Relaxed structures from a DFT study of these cases:
- the reaction N-H* + Hf(NMe2)4 → N-Hf(NMe2)3* + HNMe2 (Hf(NMe2)4 = tetrakis(dimethylamido)hafnium) at a full inhibitor layer of acetic acid (bound by AcOH + NH2* → C2H3O2* + NH3; 4.3 per nm²) on amorphous Si3N4 with 4.3 NH2 and 4.3 NH per nm²
- the reaction [C2H3O2]* + Hf(NMe2)4 → NMe2* + [C2H3O2]Hf(NMe2)3 (Hf(NMe2)4 = tetrakis(dimethylamido)hafnium) at a full inhibitor layer of acetic acid (bound by AcOH + NH2* → C2H3O2* + NH3; 4.3 per nm²) on amorphous Si3N4 with 4.3 NH2 and 4.3 NH per nm²
- tetrakis(dimethylamido)hafnium adsorbed on a full inhibitor layer of acetic acid (bound by AcOH + NH2* → C2H3O2* + NH3; 4.3 per nm²) on amorphous Si3N4 with 4.3 NH2 and 4.3 NH per nm²
- the reaction N-H* + Hf(NMe2)4 → N-Hf(NMe2)3* + HNMe2 (Hf(NMe2)4 = tetrakis(dimethylamido)hafnium) at a full inhibitor layer of acetic acid (bound by AcOH + NH2* → C2H3O2* + NH3; 4.3 per nm²), less one molecule per cell, on amorphous Si3N4 with 4.3 NH2 and 4.3 NH per nm²
- the reaction [C2H3O2]* + Hf(NMe2)4 → NMe2* + [C2H3O2]Hf(NMe2)3 (Hf(NMe2)4 = tetrakis(dimethylamido)hafnium) at a full inhibitor layer of acetic acid (bound by AcOH + NH2* → C2H3O2* + NH3; 4.3 per nm²), less one molecule per cell, on amorphous Si3N4 with 4.3 NH2 and 4.3 NH per nm²
- tetrakis(dimethylamido)hafnium adsorbed on a full inhibitor layer of acetic acid (bound by AcOH + NH2* → C2H3O2* + NH3; 4.3 per nm²), less one molecule per cell, on amorphous Si3N4 with 4.3 NH2 and 4.3 NH per nm²

They can include metastable forms and reference structures, such as a clean host or a free molecule. Learned potentials proposed many of the starting structures, and made any amorphous part.

A slab (C16H50HfN44O10Si31), relaxed in r2SCAN+rVV10 with the first 39 atoms held:
152
Lattice="10.7284 0 0 0.5929 10.8538 0 0 0 30" pbc="T T F"
H 2.188 4.547 6
H 5.754 2.33 6.18
H 10.494 4.261 6.169
H 3.997 7.335 6.398
H 6.981 8.052 6.417
H 3.483 2.948 6.589
H 6.258 10.457 6.727
H 5.228 4.859 6.786
Si 1.007 4.577 6.898
H 1.956 8.568 7.009
H 10.335 1.802 7.178
N 3.734 6.919 7.282
Si 5.192 1.868 7.478
N 3.711 2.662 7.536
N 8.811 6.255 7.483
H 2.967 10.382 7.474
N 5.474 0.144 7.553
H 8.732 0.884 7.606
H 11.187 8.916 7.608
N 0.959 6.191 7.706
Si 7.428 7.49 7.714
N 8.138 0.096 7.828
Si 4.791 5.75 7.882
Si 2.231 7.385 7.867
N 10.335 8.554 8.019
N 1.193 3.546 8.275
Si 10.277 6.88 8.401
N 3.258 10.443 8.433
Si 10.619 2.415 8.501
N 6.178 6.616 8.522
Si 6.697 0.455 8.707
N 6.376 2.136 8.839
Si 2.889 3.427 8.774
Si 9.291 9.658 8.783
Si 8.696 4.95 8.914
N 7.897 8.588 8.904
N 9.094 3.269 8.985
N 3.942 4.813 9.137
N 2.371 7.853 9.543
Si 2.26 0.794 9.616
N 0.536 1.139 9.573
Si 3.474 9.263 9.64
Si 7.486 3.04 9.83
N 9.807 5.963 9.79
N 7.275 4.751 9.894
N 3.085 2.261 9.985
N 4.972 8.639 10.016
Si 6.625 8.926 10.023
Si 6.409 6.206 10.213
N 7.113 10.529 10.346
N 9.654 10.494 10.307
Si 3.93 5.085 10.833
N 3.398 10.56 10.816
Si 10.528 0.235 10.899
Si 1.971 7.074 11.11
N 7.016 7.607 11.098
N 4.999 6.294 11.231
N 2.293 5.335 11.261
N 7.76 2.48 11.454
Si 10.052 5.75 11.454
Si 8.443 10.282 11.502
Si 3.671 2.446 11.6
N 4.667 3.787 11.63
Si 4.708 7.947 11.646
N 0.953 9.661 11.638
N 10.512 4.092 11.79
N 0.398 7.046 11.783
N 3.033 8.008 12.145
N 4.736 1.24 12.16
Si 9.414 2.748 12.23
N 10.453 1.347 12.272
Si 1.437 4.22 12.302
Si 4.344 10.702 12.279
N 8.987 8.825 12.378
Si 6.433 1.692 12.485
N 2.208 2.685 12.527
N 8.763 6.027 12.531
Si 7.952 7.488 12.492
Si 10.666 8.548 12.507
H 4.936 4.101 12.562
N 5.197 9.27 12.67
N 7.325 0.299 12.845
Si 2.117 9.351 12.885
H 8.361 5.268 13.067
Si 1.267 1.395 13.185
H 5.981 9.353 13.299
N 2.896 10.844 13.318
O 8.994 3.256 13.747
H 7.659 0.112 13.779
O 6.241 2.649 13.847
O 1.354 4.834 13.886
O 7.065 7.625 13.918
O 3.568 5.201 14.01
N 0.876 8.771 13.98
O 6.516 5.458 14.12
C 2.484 5.126 14.548
C 6.453 6.592 14.531
O 0.687 1.766 14.709
H 8.804 9.235 14.939
O 5.471 0.91 15.046
C 5.699 2.094 14.962
C 8.773 2.907 15.018
H 3.581 9.151 15.321
O 8.526 1.787 15.382
H 4.658 7.185 15.393
H 5.095 4.018 15.627
O 2.669 2.114 15.707
H 7.975 4.74 15.662
H 9.727 4.698 15.657
C 5.68 7.007 15.734
H 7.932 10.563 15.729
C 1.466 2.045 15.774
C 8.837 4.115 15.899
C 8.563 9.685 15.907
C 2.298 5.311 16.015
H 4.244 10.636 15.99
C 5.464 3.086 16.051
Hf 0.765 9.174 16.056
H 6.065 7.925 16.168
C 3.7 9.721 16.248
H 1.262 5.494 16.278
H 2.905 6.147 16.357
H 6.419 3.284 16.541
H 2.668 4.406 16.503
H 5.651 6.196 16.459
H 7.953 8.956 16.464
N 9.763 10.019 16.638
H 9.403 7.11 16.723
H 4.767 2.665 16.767
H 0.352 3.385 16.946
H 8.816 3.835 16.949
H 4.324 9.124 16.928
N 2.417 9.997 16.872
H 10.492 1.728 17.037
C 0.662 2.341 17
N 0.63 7.588 17.356
C 10.084 6.94 17.564
H 10.201 5.849 17.669
H 8.346 0.707 17.807
H 1.276 2.22 17.886
C 9.445 10.591 17.924
H 2.634 0.581 18.181
H 2.532 7.675 18.241
C 2.621 10.518 18.204
C 1.546 7.244 18.418
H 1.669 6.152 18.512
H 9.58 7.293 18.478
H 8.774 9.935 18.5
H 10.345 10.75 18.523
H 1.675 10.746 18.697
H 3.162 9.794 18.833
H 1.191 7.603 19.399

A slab (C10H33N41O10Si31), relaxed in r2SCAN+rVV10 with the first 39 atoms held:
125
Lattice="10.7284 0 0 0.5929 10.8538 0 0 0 25" pbc="T T F"
H 2.188 4.547 6
H 5.754 2.33 6.18
H 10.494 4.261 6.169
H 3.997 7.335 6.398
H 6.981 8.052 6.418
H 3.483 2.948 6.589
H 6.258 10.457 6.727
H 5.228 4.859 6.786
Si 1.007 4.577 6.898
H 1.956 8.568 7.009
H 10.335 1.802 7.179
N 3.734 6.919 7.282
Si 5.192 1.868 7.478
N 3.711 2.662 7.536
N 8.811 6.255 7.483
H 2.967 10.382 7.474
N 5.474 0.144 7.553
H 8.732 0.884 7.606
H 11.187 8.916 7.608
N 0.959 6.191 7.706
Si 7.428 7.49 7.714
N 8.138 0.096 7.828
Si 4.791 5.75 7.882
Si 2.231 7.385 7.867
N 10.335 8.554 8.019
N 1.193 3.546 8.275
Si 10.277 6.88 8.401
N 3.258 10.443 8.433
Si 10.619 2.415 8.501
N 6.178 6.616 8.522
Si 6.697 0.455 8.707
N 6.376 2.136 8.839
Si 2.889 3.427 8.774
Si 9.291 9.658 8.783
Si 8.696 4.95 8.914
N 7.897 8.588 8.904
N 9.094 3.269 8.985
N 3.942 4.813 9.137
N 2.371 7.853 9.543
Si 2.26 0.793 9.617
N 0.536 1.142 9.573
Si 3.485 9.26 9.636
Si 7.493 3.038 9.837
N 9.797 5.962 9.789
N 7.269 4.744 9.878
N 3.081 2.263 9.989
N 4.979 8.631 10.018
Si 6.634 8.918 10.034
Si 6.419 6.199 10.212
N 7.105 10.529 10.345
N 9.642 10.505 10.317
Si 3.931 5.092 10.829
N 3.416 10.559 10.81
Si 10.514 0.26 10.902
Si 1.967 7.068 11.103
N 7.049 7.586 11.082
N 5.01 6.291 11.236
N 2.298 5.336 11.272
Si 10.031 5.748 11.449
N 7.774 2.503 11.474
Si 8.42 10.296 11.518
Si 3.668 2.455 11.602
N 4.657 3.799 11.636
Si 4.705 7.941 11.641
N 0.96 9.686 11.628
N 11.112 7.049 11.749
N 10.51 4.105 11.818
N 3.035 7.996 12.141
N 4.749 1.265 12.162
N 10.464 1.361 12.282
Si 9.417 2.763 12.274
Si 1.439 4.23 12.321
Si 4.381 10.712 12.259
Si 10.649 8.56 12.44
N 8.972 8.833 12.374
Si 6.444 1.722 12.501
N 2.216 2.698 12.545
N 8.707 5.99 12.509
Si 7.939 7.485 12.504
H 4.895 4.105 12.576
N 5.255 9.283 12.603
Si 2.145 9.362 12.849
N 7.304 0.311 12.864
Si 1.28 1.391 13.19
N 2.938 10.843 13.311
H 8.752 5.473 13.38
H 5.771 9.232 13.467
H 7.728 0.196 13.777
O 6.283 2.736 13.828
O 9.08 3.177 13.851
O 1.315 4.936 13.859
O 6.943 7.546 13.854
N 0.877 8.786 13.883
O 3.518 5.222 14.176
C 2.374 5.331 14.57
H 0.972 8.09 14.607
O 0.812 1.739 14.73
C 5.72 2.256 14.975
O 5.365 1.11 15.096
C 9.007 2.575 15.061
C 7.085 6.95 15.055
O 8.604 1.452 15.227
O 8.088 6.361 15.382
H 5.055 6.512 15.399
H 4.774 3.982 15.711
C 1.598 1.786 15.844
H 10.463 3.844 15.929
C 2.01 5.918 15.9
C 5.851 7.088 15.884
H 5.532 8.131 15.912
C 5.59 3.321 16.012
H 0.953 6.169 15.961
O 2.286 2.741 16.089
H 6.498 3.922 16.06
H 2.632 6.79 16.099
H 2.417 10.573 16.128
C 9.454 3.495 16.151
H 8.82 4.383 16.172
C 1.439 0.571 16.694
H 2.233 5.164 16.658
H 0.377 0.382 16.86
H 6.027 6.714 16.888
H 5.358 2.873 16.974
H 9.424 2.98 17.109
H 1.978 0.682 17.63

A slab (C18H57HfN45O10Si31), relaxed in r2SCAN+rVV10 with the first 39 atoms held:
162
Lattice="10.7284 0 0 0.5929 10.8538 0 0 0 30" pbc="T T F"
H 2.188 4.547 6
H 5.754 2.33 6.18
H 10.494 4.261 6.169
H 3.997 7.335 6.398
H 6.981 8.052 6.417
H 3.483 2.948 6.589
H 6.258 10.457 6.727
H 5.228 4.859 6.786
Si 1.007 4.577 6.898
H 1.956 8.568 7.009
H 10.335 1.802 7.178
N 3.734 6.919 7.282
Si 5.192 1.868 7.478
N 3.711 2.662 7.536
N 8.811 6.255 7.483
H 2.967 10.382 7.474
N 5.474 0.144 7.553
H 8.732 0.884 7.606
H 11.187 8.916 7.608
N 0.959 6.191 7.706
Si 7.428 7.49 7.714
N 8.138 0.096 7.828
Si 4.791 5.75 7.882
Si 2.231 7.385 7.867
N 10.335 8.554 8.019
N 1.193 3.546 8.275
Si 10.277 6.88 8.401
N 3.258 10.443 8.433
Si 10.619 2.415 8.501
N 6.178 6.616 8.522
Si 6.697 0.455 8.707
N 6.376 2.136 8.839
Si 2.889 3.427 8.774
Si 9.291 9.658 8.783
Si 8.696 4.95 8.914
N 7.897 8.588 8.904
N 9.094 3.269 8.985
N 3.942 4.813 9.137
N 2.371 7.853 9.543
Si 2.259 0.795 9.617
N 0.536 1.148 9.577
Si 3.481 9.262 9.634
Si 7.494 3.033 9.84
N 9.808 5.943 9.793
N 7.273 4.742 9.889
N 3.077 2.264 9.992
N 4.976 8.635 10.014
Si 6.633 8.921 10.032
Si 6.416 6.199 10.209
N 7.106 10.531 10.342
N 9.64 10.523 10.32
Si 3.927 5.096 10.825
N 3.414 10.559 10.805
Si 10.518 0.269 10.91
Si 1.955 7.07 11.094
N 7.049 7.584 11.065
N 2.283 5.335 11.241
N 5.008 6.294 11.234
N 7.776 2.481 11.475
Si 10.021 5.747 11.468
Si 8.421 10.322 11.521
Si 3.675 2.455 11.603
N 4.66 3.801 11.618
Si 4.692 7.943 11.63
N 0.955 9.683 11.615
N 11.1 7.053 11.739
N 10.494 4.11 11.906
N 3.025 7.994 12.134
N 4.75 1.258 12.162
N 10.481 1.358 12.302
Si 9.413 2.735 12.308
Si 1.453 4.242 12.32
Si 4.376 10.708 12.255
Si 10.637 8.566 12.427
N 8.955 8.846 12.369
Si 6.447 1.723 12.523
H 4.953 4.102 12.543
N 8.719 6.029 12.536
Si 7.919 7.502 12.494
N 2.231 2.718 12.56
N 5.268 9.28 12.589
Si 2.14 9.366 12.838
N 7.37 0.357 12.897
Si 1.294 1.413 13.242
H 8.481 5.378 13.275
N 2.944 10.83 13.302
H 5.674 9.196 13.511
O 6.196 2.774 13.803
O 1.424 5.024 13.833
H 7.961 10.765 13.809
O 8.862 2.974 13.856
O 6.966 7.615 13.866
N 0.867 8.785 13.864
O 3.616 5.477 14.004
C 2.495 5.511 14.466
H 0.956 8.113 14.61
N 0.905 1.818 14.867
C 5.57 2.297 14.912
O 7.174 5.639 14.923
C 6.691 6.743 14.86
H 10.462 4.543 15.007
H 10.117 0.359 15.053
O 5.372 1.114 15.074
H 2.595 3.052 15.104
C 9.008 2.996 15.171
H 9.113 8.033 15.177
H 4.792 4.231 15.331
H 4.809 7.566 15.332
C 0.238 0.752 15.61
C 2.025 2.314 15.662
C 9.781 4.129 15.74
C 2.185 6.066 15.826
C 5.746 7.343 15.846
H 1.514 10.775 15.833
H 2.712 1.504 15.946
O 8.425 2.167 15.862
C 5.199 3.373 15.862
H 2.633 7.055 15.933
H 9.059 4.892 16.04
H 1.117 6.108 16.024
C 9.28 8.165 16.244
H 6.155 8.29 16.209
O 8.199 10.322 16.162
H 6.111 3.691 16.367
H 10.264 7.8 16.533
H 10.616 1.151 16.563
H 1.65 2.774 16.583
H 4.514 2.981 16.606
H 10.315 3.793 16.628
H 2.659 5.421 16.57
C 9.136 9.606 16.634
H 5.564 6.656 16.669
H 8.529 7.584 16.787
H 5.912 10.526 17.254
O 9.921 10.088 17.494
H 7.128 4.824 17.697
Hf 7.956 1.052 17.867
H 8.653 4.011 18.107
C 5.981 10.278 18.316
N 6.952 2.81 18.392
C 7.604 4.102 18.387
H 5.903 9.183 18.422
H 0.288 0.246 18.457
H 5.062 3.727 18.678
H 5.097 10.702 18.821
N 7.212 10.775 18.891
H 5.13 1.993 19.05
C 5.695 2.924 19.096
N 9.458 1.463 19.213
C 0.069 0.904 19.291
H 0.825 1.706 19.315
H 7.579 4.568 19.385
H 0.2 0.322 20.216
H 5.845 3.18 20.159
C 7.266 10.519 20.314
C 9.254 2.289 20.394
H 9.936 3.153 20.41
H 8.232 2.653 20.454
H 7.19 9.442 20.528
H 7.612 0.025 20.736
H 5.844 0.158 20.847
H 9.462 1.711 21.307

A slab (C10H36N42O8Si31), relaxed in r2SCAN+rVV10 with the first 39 atoms held:
127
Lattice="10.7284 0 0 0.5929 10.8538 0 0 0 30" pbc="T T F"
H 2.188 4.547 6
H 5.754 2.33 6.18
H 10.494 4.261 6.169
H 3.997 7.335 6.398
H 6.981 8.052 6.417
H 3.483 2.948 6.589
H 6.258 10.457 6.727
H 5.228 4.859 6.786
Si 1.007 4.577 6.898
H 1.956 8.568 7.009
H 10.335 1.802 7.178
N 3.734 6.919 7.282
Si 5.192 1.868 7.478
N 3.711 2.662 7.536
N 8.811 6.255 7.483
H 2.967 10.382 7.474
N 5.474 0.144 7.553
H 8.732 0.884 7.606
H 11.187 8.916 7.608
N 0.959 6.191 7.706
Si 7.428 7.49 7.714
N 8.138 0.096 7.828
Si 4.791 5.75 7.882
Si 2.231 7.385 7.867
N 10.335 8.554 8.019
N 1.193 3.546 8.275
Si 10.277 6.88 8.401
N 3.258 10.443 8.433
Si 10.619 2.415 8.501
N 6.178 6.616 8.522
Si 6.697 0.455 8.707
N 6.376 2.136 8.839
Si 2.889 3.427 8.774
Si 9.291 9.658 8.783
Si 8.696 4.95 8.914
N 7.897 8.588 8.904
N 9.094 3.269 8.985
N 3.942 4.813 9.137
N 2.371 7.853 9.543
Si 2.259 0.793 9.621
N 0.537 1.153 9.588
Si 3.485 9.26 9.633
Si 7.493 3.035 9.838
N 9.794 5.96 9.788
N 7.271 4.743 9.884
N 3.074 2.268 9.998
N 4.978 8.624 10.004
Si 6.633 8.92 10.032
Si 6.421 6.199 10.211
N 7.106 10.53 10.341
N 9.647 10.522 10.314
Si 3.935 5.085 10.83
N 3.422 10.556 10.804
Si 10.518 0.271 10.92
Si 1.97 7.061 11.094
N 7.043 7.588 11.082
N 5.015 6.283 11.24
N 2.3 5.328 11.267
N 7.769 2.494 11.474
Si 10.028 5.743 11.45
Si 8.426 10.305 11.508
Si 3.658 2.451 11.616
N 4.655 3.792 11.64
Si 4.707 7.938 11.627
N 0.964 9.684 11.615
N 0.385 7.043 11.73
N 10.508 4.098 11.808
N 3.038 7.987 12.132
N 4.741 1.258 12.167
N 10.462 1.352 12.326
Si 9.418 2.757 12.286
Si 1.434 4.226 12.313
N 8.979 8.838 12.348
Si 4.374 10.703 12.26
Si 10.654 8.554 12.414
Si 6.437 1.717 12.502
N 8.725 6.014 12.527
Si 7.945 7.498 12.498
N 2.213 2.703 12.575
H 4.924 4.1 12.571
N 5.257 9.275 12.591
Si 2.148 9.355 12.836
N 7.316 0.316 12.86
Si 1.286 1.395 13.273
H 8.592 5.385 13.311
N 2.944 10.818 13.305
H 5.807 9.237 13.434
H 7.615 0.099 13.799
O 6.243 2.724 13.833
O 9.046 3.249 13.827
O 1.31 4.975 13.843
O 7.027 7.674 13.888
N 0.876 8.762 13.858
O 3.506 5.328 14.168
C 2.354 5.429 14.537
H 0.974 8.066 14.58
N 0.945 1.744 14.927
C 6.715 6.848 14.905
C 5.69 2.208 14.964
H 10.307 0.141 15.131
O 5.395 1.042 15.072
C 8.937 2.739 15.073
H 2.6 3.045 15.106
O 7.253 5.784 15.079
H 4.747 7.574 15.153
O 8.435 1.67 15.309
H 4.911 4.075 15.614
C 0.373 0.63 15.687
C 2.064 2.297 15.686
H 10.443 4.018 15.828
C 5.64 7.433 15.765
C 1.964 6.039 15.854
H 0.898 6.251 15.908
H 1.737 10.734 15.918
H 2.787 1.518 15.967
C 5.495 3.246 16.018
H 2.552 6.938 16.034
C 9.442 3.694 16.107
H 8.797 4.574 16.119
H 5.947 8.416 16.127
H 6.463 3.663 16.298
H 10.683 1.001 16.627
H 1.689 2.759 16.608
H 2.214 5.324 16.643
H 5.42 6.767 16.595
H 5.008 2.802 16.882
H 9.443 3.216 17.083

A molecule (C8H21HfN3O2), relaxed in r2SCAN+rVV10:
35
C8H21HfN3O2
C -0.73 -0.724 -4.148
C -0.45 -0.49 -2.701
O -1.398 -0.461 -1.852
O 0.734 -0.289 -2.289
H 0.127 -1.184 -4.633
H -0.909 0.245 -4.62
H -1.626 -1.328 -4.268
Hf -0.007 -0.036 -0.186
C 0.288 -2.516 1.709
N -0.563 -1.65 0.92
C -1.957 -2.024 1.052
H 0.176 -3.567 1.408
H 1.337 -2.243 1.584
H 0.045 -2.46 2.781
H -2.593 -1.403 0.417
H -2.313 -1.925 2.089
H -2.12 -3.068 0.748
C 3.198 0.276 -0.433
N 1.939 0.252 0.269
C 2.091 0.501 1.691
H 3.039 0.087 -1.493
H 3.889 -0.486 -0.045
H 3.699 1.249 -0.326
H 1.117 0.478 2.2
H 2.725 -0.255 2.176
H 2.534 1.488 1.89
C -2.368 1.769 0.497
N -0.925 1.687 0.39
C -0.296 2.919 0.816
H -2.842 0.854 0.134
H -2.695 1.93 1.535
H -2.766 2.599 -0.105
H 0.788 2.856 0.71
H -0.644 3.771 0.215
H -0.524 3.152 1.868

A slab (C16H56HfN46O8Si31), relaxed in r2SCAN+rVV10 with the first 39 atoms held:
158
Lattice="10.7284 0 0 0.5929 10.8538 0 0 0 30" pbc="T T F"
H 2.188 4.547 6
H 5.754 2.33 6.18
H 10.494 4.261 6.169
H 3.997 7.335 6.398
H 6.981 8.052 6.418
H 3.483 2.948 6.589
H 6.258 10.457 6.727
H 5.228 4.859 6.786
Si 1.007 4.577 6.898
H 1.956 8.568 7.009
H 10.335 1.802 7.178
N 3.734 6.919 7.282
Si 5.192 1.868 7.478
N 3.711 2.662 7.536
N 8.811 6.255 7.483
H 2.967 10.382 7.474
N 5.474 0.144 7.553
H 8.732 0.884 7.606
H 11.187 8.916 7.608
N 0.959 6.191 7.706
Si 7.428 7.49 7.714
N 8.138 0.096 7.828
Si 4.791 5.75 7.882
Si 2.231 7.385 7.867
N 10.335 8.554 8.019
N 1.193 3.546 8.275
Si 10.277 6.88 8.401
N 3.258 10.443 8.433
Si 10.619 2.415 8.501
N 6.178 6.616 8.522
Si 6.697 0.455 8.707
N 6.376 2.136 8.839
Si 2.889 3.427 8.774
Si 9.291 9.658 8.783
Si 8.696 4.95 8.914
N 7.897 8.588 8.904
N 9.094 3.269 8.985
N 3.942 4.813 9.137
N 2.371 7.853 9.543
Si 2.259 0.795 9.614
N 0.54 1.145 9.57
Si 3.477 9.262 9.638
Si 7.49 3.034 9.84
N 9.804 5.959 9.784
N 7.27 4.741 9.884
N 3.086 2.261 9.985
N 4.976 8.648 10.032
Si 6.636 8.919 10.034
Si 6.421 6.2 10.216
N 7.11 10.529 10.338
N 9.649 10.524 10.31
Si 3.935 5.091 10.828
N 3.402 10.56 10.815
Si 10.521 0.27 10.906
Si 1.964 7.071 11.108
N 7.032 7.592 11.09
N 5.008 6.292 11.234
N 2.308 5.344 11.278
Si 10.035 5.747 11.447
N 7.749 2.468 11.473
Si 8.433 10.31 11.501
Si 3.674 2.453 11.594
N 4.663 3.798 11.641
Si 4.705 7.942 11.641
N 0.952 9.687 11.63
N 10.53 4.104 11.801
N 11.11 7.054 11.752
N 4.744 1.25 12.144
N 3.033 7.996 12.148
N 10.477 1.37 12.282
Si 9.405 2.789 12.313
Si 1.446 4.232 12.311
Si 4.37 10.706 12.26
Si 10.635 8.563 12.444
N 8.96 8.842 12.351
Si 6.436 1.695 12.487
N 2.231 2.7 12.54
N 8.703 5.993 12.482
Si 7.941 7.485 12.503
H 4.879 4.109 12.587
N 5.263 9.281 12.619
Si 2.133 9.359 12.849
N 7.386 0.353 12.877
Si 1.289 1.401 13.173
H 8.626 5.308 13.235
N 2.924 10.843 13.322
H 5.544 9.155 13.582
H 7.859 10.668 13.723
O 6.223 2.632 13.884
N 8.963 3.324 13.871
O 1.321 4.901 13.864
O 6.991 7.532 13.896
N 0.865 8.794 13.888
H 8.118 3.014 14.323
O 3.522 5.075 14.293
H 9.708 3.457 14.541
H 0.934 8.088 14.607
O 0.848 1.967 14.678
C 2.367 5.165 14.656
O 5.278 0.915 15.001
C 5.647 2.068 14.983
C 7.584 7.467 15.116
O 8.783 7.42 15.245
H 9.696 10.346 15.348
H 8.329 1.066 15.602
H 5.282 3.998 15.813
C 0.603 1.576 15.915
H 8.016 10.429 15.909
C 8.415 0.052 16.006
C 1.942 5.539 16.044
H 1.03 6.136 16.035
H 5.768 6.786 15.998
H 1.336 10.339 15.956
H 2.296 0.3 16.06
C 5.6 3.007 16.136
C 6.577 7.483 16.222
H 6.141 8.484 16.285
C 1.263 0.338 16.404
H 8.085 4.965 16.444
O 10.585 2.279 16.586
H 6.613 3.082 16.557
H 9.747 4.374 16.566
H 1.704 4.615 16.579
H 2.748 6.051 16.564
H 4.941 2.614 16.907
C 8.881 4.675 17.151
H 7.053 7.238 17.167
H 10.365 9.018 17.313
N 8.864 0.082 17.375
H 1.179 0.291 17.489
H 9.149 5.593 17.7
H 8.7 9.022 17.891
C 9.637 9.601 17.902
N 8.442 3.625 18.048
H 6.555 4.575 18.269
Hf 9.292 1.761 18.494
H 0.927 3.61 18.656
H 2.262 2.444 18.781
C 7.375 4.161 18.881
H 9.985 9.639 18.938
H 6.783 0.01 19.043
C 1.343 2.81 19.277
N 0.371 1.761 19.479
H 6.956 3.393 19.53
H 7.735 4.989 19.514
H 1.742 0.234 20.029
C 6.926 0.422 20.044
N 8.136 1.214 20.097
H 1.655 3.266 20.229
H 6.036 1.023 20.295
C 0.849 0.761 20.405
H 0.073 0.016 20.594
H 7.547 10.44 20.761
H 1.13 1.202 21.374
C 8.342 1.74 21.431
H 9.252 2.342 21.473
H 7.502 2.378 21.753
H 8.432 0.934 22.176

A slab (C16H56HfN46O8Si31), relaxed in r2SCAN+rVV10 with the first 39 atoms held:
158
Lattice="10.7284 0 0 0.5929 10.8538 0 0 0 30" pbc="T T F"
H 2.188 4.547 6
H 5.754 2.33 6.18
H 10.494 4.261 6.169
H 3.997 7.335 6.398
H 6.981 8.052 6.418
H 3.483 2.948 6.589
H 6.258 10.457 6.727
H 5.228 4.859 6.786
Si 1.007 4.577 6.898
H 1.956 8.568 7.009
H 10.335 1.802 7.178
N 3.734 6.919 7.282
Si 5.192 1.868 7.478
N 3.711 2.662 7.536
N 8.811 6.255 7.483
H 2.967 10.382 7.474
N 5.474 0.144 7.553
H 8.732 0.884 7.606
H 11.187 8.916 7.608
N 0.959 6.191 7.706
Si 7.428 7.49 7.714
N 8.138 0.096 7.828
Si 4.791 5.75 7.882
Si 2.231 7.385 7.867
N 10.335 8.554 8.019
N 1.193 3.546 8.275
Si 10.277 6.88 8.401
N 3.258 10.443 8.433
Si 10.619 2.415 8.501
N 6.178 6.616 8.522
Si 6.697 0.455 8.707
N 6.376 2.136 8.839
Si 2.889 3.427 8.774
Si 9.291 9.658 8.783
Si 8.696 4.95 8.914
N 7.897 8.588 8.904
N 9.094 3.269 8.985
N 3.942 4.813 9.137
N 2.371 7.853 9.543
Si 2.259 0.795 9.617
N 0.539 1.144 9.57
Si 3.48 9.262 9.637
Si 7.49 3.033 9.842
N 9.799 5.959 9.782
N 7.272 4.742 9.888
N 3.087 2.261 9.989
N 4.977 8.642 10.025
Si 6.636 8.919 10.034
Si 6.422 6.201 10.214
N 7.107 10.529 10.34
N 9.647 10.52 10.314
Si 3.938 5.088 10.83
N 3.405 10.559 10.814
Si 10.518 0.277 10.909
Si 1.969 7.067 11.099
N 7.04 7.59 11.085
N 5.012 6.291 11.239
N 2.309 5.341 11.273
Si 10.035 5.746 11.444
N 7.75 2.466 11.473
Si 8.43 10.317 11.507
Si 3.667 2.452 11.606
N 4.664 3.793 11.639
Si 4.703 7.944 11.637
N 0.946 9.694 11.637
N 11.109 7.055 11.722
N 10.53 4.106 11.792
N 3.032 7.996 12.14
N 4.736 1.253 12.181
N 10.47 1.377 12.281
Si 9.403 2.796 12.311
Si 1.443 4.232 12.306
Si 4.357 10.707 12.271
Si 10.635 8.554 12.424
N 8.956 8.843 12.367
Si 6.437 1.707 12.501
N 2.22 2.702 12.544
N 8.73 6.017 12.508
Si 7.931 7.487 12.51
H 4.891 4.101 12.582
N 5.257 9.284 12.614
Si 2.13 9.353 12.85
N 7.389 0.361 12.885
Si 1.273 1.409 13.197
H 8.586 5.347 13.26
N 2.908 10.839 13.321
H 5.605 9.172 13.557
H 7.819 10.672 13.722
O 6.227 2.687 13.866
N 8.989 3.276 13.882
O 1.301 4.923 13.856
O 6.992 7.589 13.896
N 0.871 8.733 13.872
O 3.504 5.156 14.203
H 8.067 3.251 14.283
H 9.666 3.741 14.467
C 2.361 5.254 14.602
H 0.99 7.997 14.554
H 9.294 0.847 14.704
O 0.94 1.927 14.738
C 6.815 6.748 14.947
C 5.74 2.109 15.006
O 5.585 0.914 15.095
O 7.465 5.746 15.108
H 10.914 10.384 15.245
H 4.775 7.139 15.295
C 9.896 0.496 15.542
H 4.56 3.684 15.744
C 0.274 1.447 15.794
C 5.718 7.227 15.842
C 2.001 5.755 15.968
C 5.435 3.11 16.064
H 0.927 5.755 16.141
H 2.399 6.763 16.105
H 5.863 8.277 16.099
H 6.254 3.824 16.162
H 2.487 9.616 16.256
H 9.304 0.378 16.449
H 2.488 5.12 16.711
H 5.67 6.616 16.739
O 0.622 1.844 16.893
H 10.992 8.555 16.862
H 5.233 2.605 17.005
H 8.346 2.662 16.95
C 2.621 9.782 17.342
H 3.249 10.67 17.455
H 3.19 8.918 17.73
H 7.28 0.538 17.878
H 9.595 3.434 17.94
C 0.534 8.774 17.912
C 8.709 2.797 17.989
N 1.362 9.948 18.027
H 1.304 3.716 18.315
H 1.035 7.873 18.307
H 3.028 3.336 18.439
H 7.927 3.358 18.525
H 10.332 8.898 18.472
N 8.997 1.538 18.631
C 7.785 0.774 18.832
Hf 0.174 0.812 19.01
C 2.074 3.353 18.998
H 8.597 10.686 19.341
H 7.054 1.322 19.448
N 1.733 2.055 19.522
H 2.189 4.098 19.801
H 3.709 1.552 20.095
C 2.696 1.635 20.521
H 1.54 9.027 20.545
N 11.054 10.719 20.777
H 2.427 0.659 20.934
C 0.883 9.487 21.286
H 9.188 1.421 21.392
H 2.757 2.345 21.36
H 10.824 8.76 21.544
C 9.602 0.483 21.768
H 9.35 10.683 22.04
H 1.47 9.652 22.204
H 10.148 0.703 22.698
